Relaxed surfaces of CeSbS (P4/nmm)

Miller indices refer to the conventional cell with roughly a = 4.2 Å, c = 8.7 Å. A slab's termination, or an adsorbate's site, needn't be the most stable one. Unless it was free, the lattice is the bulk crystal's, which may come from another functional.

A (001) slab with Ce4S8 beyond the crystal's formula (12 Ce, 16 S and 8 Sb atoms), relaxed in r2SCAN+rVV10:
36
Lattice="8.297 0 0 -0.0007 8.297 0 0 0 27.8773" pbc="T T F"
Ce 5.179 1.037 8.151
Ce 5.179 5.185 8.151
S 3.39 3.111 8.342
S 6.973 3.111 8.333
S 3.39 7.26 8.342
S 6.972 7.26 8.333
S 1.043 1.038 10.687
S 1.043 5.186 10.687
S 5.184 1.037 10.817
S 5.183 5.185 10.817
Ce 3.037 3.112 11.117
Ce 7.34 3.112 11.102
Ce 3.037 7.261 11.117
Ce 7.339 7.26 11.102
Sb 7.261 1.037 13.918
Sb 5.187 3.111 13.915
Sb 7.26 5.186 13.918
Sb 5.187 7.26 13.915
Sb 3.109 1.037 13.962
Sb 1.036 3.111 13.96
Sb 3.109 5.186 13.962
Sb 1.036 7.26 13.96
Ce 0.957 1.037 16.776
Ce 5.26 1.036 16.76
Ce 0.957 5.186 16.776
Ce 5.259 5.185 16.76
S 3.113 3.112 17.06
S 3.113 7.26 17.06
S 7.254 3.111 17.19
S 7.253 7.259 17.19
S 1.324 1.037 19.545
S 4.906 1.038 19.535
S 1.324 5.186 19.545
S 4.906 5.186 19.535
Ce 3.117 3.112 19.726
Ce 3.117 7.26 19.726

A (001) slab with Ce6S8 beyond the crystal's formula (14 Ce, 16 S and 8 Sb atoms, net moment 12.6 μB), relaxed in r2SCAN+rVV10:
38
Lattice="8.297 0 0 -0.0007 8.297 0 0 0 27.8773" pbc="T T F"
Ce 1.035 1.039 8.078
Ce 5.183 5.188 8.078
S 3.018 3.204 8.162
S 7.346 3.202 8.159
Ce 1.032 5.19 8.168
S 3.02 7.173 8.159
S 7.345 7.174 8.16
S 1.038 1.037 10.732
S 5.191 1.032 10.691
S 5.186 5.185 10.732
S 1.033 5.19 10.817
Ce 3.161 3.062 11.259
Ce 7.217 3.065 11.282
Ce 3.157 7.303 11.282
Ce 7.215 7.304 11.286
Sb 3.111 1.035 13.939
Sb 1.039 3.111 13.914
Sb 5.188 3.111 13.939
Sb 3.111 5.184 13.914
Sb 7.261 5.184 13.941
Sb 1.038 7.259 13.941
Sb 7.26 1.035 13.963
Sb 5.187 7.259 13.963
Ce 1.082 1.082 16.595
Ce 5.138 1.084 16.617
Ce 1.083 5.14 16.598
Ce 5.14 5.141 16.595
S 7.261 3.112 17.144
S 3.11 7.258 17.144
S 7.261 7.258 17.061
S 3.109 3.114 17.189
S 5.278 0.945 19.716
S 0.955 0.951 19.721
S 0.948 5.275 19.713
S 5.271 5.268 19.721
Ce 7.261 7.258 19.713
Ce 7.263 3.111 19.799
Ce 3.112 7.256 19.799

A (001) slab with Sb4 beyond the crystal's formula (4 Ce, 4 S and 8 Sb atoms), relaxed in r2SCAN+rVV10:
16
Lattice="5.8671 0 0 0 5.8666 0 0 0 24.4554" pbc="T T F"
Sb 1.467 0 7.707
Sb 4.4 0 7.707
Sb 1.467 2.933 7.707
Sb 4.4 2.933 7.707
Ce 0 1.467 10.543
Ce 2.934 4.4 10.543
S 2.934 1.467 11.078
S 0 4.4 11.078
S 0 1.467 13.378
S 2.934 4.4 13.378
Ce 2.934 1.467 13.912
Ce 0 4.4 13.912
Sb 1.467 0 16.748
Sb 4.4 0 16.748
Sb 1.467 2.933 16.748
Sb 4.4 2.933 16.748

A (001) slab (8 Ce, 8 S and 8 Sb atoms), relaxed in r2SCAN+rVV10:
24
Lattice="5.8671 0 0 0 5.8666 0 0 0 31.0362" pbc="T T F"
S 0 1.467 7.786
S 2.934 4.4 7.786
Ce 2.934 1.467 8.446
Ce 0 4.4 8.446
Sb 1.467 0 11.102
Sb 4.4 0 11.102
Sb 1.467 2.933 11.102
Sb 4.4 2.933 11.102
Ce 0 1.467 13.802
Ce 2.934 4.4 13.802
S 2.934 1.467 14.376
S 0 4.4 14.376
S 0 1.467 16.66
S 2.934 4.4 16.66
Ce 2.934 1.467 17.234
Ce 0 4.4 17.234
Sb 1.467 0 19.934
Sb 4.4 0 19.934
Sb 1.467 2.933 19.934
Sb 4.4 2.933 19.934
Ce 0 1.467 22.59
Ce 2.934 4.4 22.59
S 2.934 1.467 23.25
S 0 4.4 23.25

A (001) slab with Sb6 beyond the crystal's formula (8 Ce, 8 S and 14 Sb atoms), relaxed in r2SCAN+rVV10:
30
Lattice="8.297 0 0 -0.0007 8.297 0 0 0 24.4554" pbc="T T F"
Sb 1.043 3.119 7.194
Sb 5.189 7.276 7.171
Sb 3.146 1.074 7.92
Sb 7.223 1.075 7.917
Sb 3.145 5.165 7.895
Sb 7.223 5.162 7.889
Sb 1.034 7.268 7.894
Ce 1.04 1.023 10.541
Ce 1.038 5.198 10.517
Ce 5.188 1.008 10.577
Ce 5.189 5.22 10.55
S 3.131 3.113 11.033
S 7.242 3.113 11.051
S 3.134 7.262 11.087
S 7.237 7.26 11.103
S 1.054 1.037 13.403
S 5.166 1.037 13.421
S 1.059 5.188 13.351
S 5.162 5.186 13.368
Ce 3.109 3.143 13.878
Ce 7.257 3.128 13.913
Ce 3.107 7.228 13.904
Ce 7.258 7.249 13.938
Sb 1.074 3.077 16.538
Sb 5.151 3.076 16.533
Sb 7.262 5.18 16.56
Sb 1.072 7.285 16.566
Sb 5.151 7.285 16.559
Sb 7.255 1.033 17.261
Sb 3.105 5.17 17.282
